Relaxed surfaces of Pt2CuB (Cmcm)

Miller indices refer to the conventional cell with roughly a = 3.4 Å, b = 10.8 Å, c = 5.5 Å. A slab's termination, or an adsorbate's site, needn't be the most stable one. Unless it was free, the lattice is the bulk crystal's, which may come from another functional.

A (130) slab (10 B, 10 Cu and 20 Pt atoms), relaxed in r2SCAN:
40
Lattice="5.5114 0 0 0 7.3538 0 0 0 25.9532" pbc="T T F"
B 1.378 4.81 7.584
Cu 1.378 0.991 7.926
Pt 0.002 3.278 7.925
Pt 2.754 3.278 7.925
Cu 4.134 1.005 7.96
Pt 2.762 6.117 8.377
Pt 5.505 6.117 8.377
B 4.134 4.517 9.037
B 1.378 2.605 9.48
Pt 0 0.986 10.251
Pt 2.756 0.986 10.251
Cu 1.378 6.053 10.597
Cu 4.134 6.093 10.65
Pt 0.001 3.808 10.758
Pt 2.755 3.808 10.758
B 4.134 2.218 11.416
B 1.378 0.341 11.955
Pt 0.005 6.119 12.895
Pt 2.751 6.119 12.895
Cu 1.378 3.822 12.958
Cu 4.134 3.885 12.996
Pt 2.76 1.588 13.058
Pt 5.507 1.588 13.058
B 4.134 0.013 13.998
B 1.378 5.489 14.537
Pt 2.756 3.899 15.195
Pt 5.511 3.899 15.195
Cu 1.378 1.615 15.303
Cu 4.134 1.654 15.356
Pt 0 6.721 15.702
Pt 2.755 6.721 15.702
B 4.134 5.102 16.474
B 1.378 3.19 16.916
Pt 0.007 1.59 17.576
Pt 2.749 1.59 17.576
Pt 2.758 4.43 18.028
Pt 5.509 4.43 18.028
Cu 1.378 6.702 17.993
Cu 4.134 6.716 18.027
B 4.134 2.898 18.369

A (010) slab (6 B, 6 Cu and 12 Pt atoms), relaxed in r2SCAN:
24
Lattice="3.3823 0 0 0 5.5114 0 0 0 29.1537" pbc="T T F"
B 0 4.134 7.302
Pt 1.691 2.787 7.615
Pt 1.691 5.48 7.615
Cu 0 1.378 9.077
Cu 0 4.134 9.332
Pt 1.691 0.014 10.774
Pt 1.691 2.742 10.774
B 0 1.378 11.343
B 1.691 4.134 12.434
Pt 0 2.759 13.063
Pt 0 5.508 13.063
Cu 1.691 1.378 14.536
Cu 1.691 4.134 14.618
Pt 0 0.003 16.09
Pt 0 2.752 16.09
B 1.691 1.378 16.719
B 0 4.134 17.811
Pt 1.691 2.769 18.38
Pt 1.691 5.498 18.38
Cu 0 1.378 19.822
Cu 0 4.134 20.076
Pt 1.691 0.032 21.539
Pt 1.691 2.724 21.539
B 0 1.378 21.852

A (110) slab (16 B, 16 Cu and 32 Pt atoms), relaxed in r2SCAN:
64
Lattice="5.5114 0 0 0 11.1713 0 0 0 27.141" pbc="T T F"
Cu 4.134 5.934 7.355
Cu 1.378 5.971 7.364
B 1.378 2.56 8.133
B 1.378 8.384 8.217
Pt 2.765 4.037 8.351
Pt 5.502 4.037 8.351
Pt 2.787 9.833 8.399
Pt 5.48 9.833 8.399
Pt 0 1.323 9.068
Pt 2.756 1.323 9.068
Pt 2.769 7.1 9.192
Pt 5.498 7.1 9.192
B 4.134 2.896 9.616
B 4.134 8.727 9.68
Cu 1.378 5.079 10.317
Cu 4.134 5.118 10.35
Cu 1.378 10.638 10.394
Cu 4.134 10.727 10.455
B 1.378 1.495 10.945
B 1.378 7.139 11.025
Pt 2.759 3.08 11.429
Pt 5.508 3.08 11.429
Pt 2.761 8.709 11.568
Pt 5.506 8.709 11.568
Pt 0.003 6.005 12.409
Pt 2.753 6.005 12.409
Pt 0.011 0.412 12.452
Pt 2.745 0.412 12.452
B 4.134 2.008 12.866
B 4.134 7.602 12.943
Cu 1.378 3.986 13.488
Cu 4.134 4.072 13.519
Cu 1.378 9.613 13.622
Cu 4.134 9.699 13.653
B 1.378 6.083 14.198
B 1.378 0.506 14.275
Pt 2.767 2.101 14.689
Pt 5.5 2.101 14.689
Pt 2.758 7.68 14.732
Pt 5.509 7.68 14.732
Pt 0.006 4.976 15.573
Pt 2.75 4.976 15.573
Pt 0.004 10.605 15.712
Pt 2.752 10.605 15.712
B 4.134 6.546 16.116
B 4.134 1.018 16.196
Cu 1.378 2.958 16.686
Cu 4.134 3.047 16.747
Cu 1.378 8.567 16.791
Cu 4.134 8.606 16.824
B 1.378 4.958 17.461
B 1.378 10.788 17.525
Pt 0.013 6.584 17.949
Pt 2.743 6.584 17.949
Pt 0 1.191 18.073
Pt 2.755 1.191 18.073
Pt 0.031 3.852 18.742
Pt 2.725 3.852 18.742
Pt 0.009 9.648 18.79
Pt 2.747 9.648 18.79
B 4.134 5.301 18.924
B 4.134 11.125 19.008
Cu 4.134 7.714 19.777
Cu 1.378 7.75 19.786
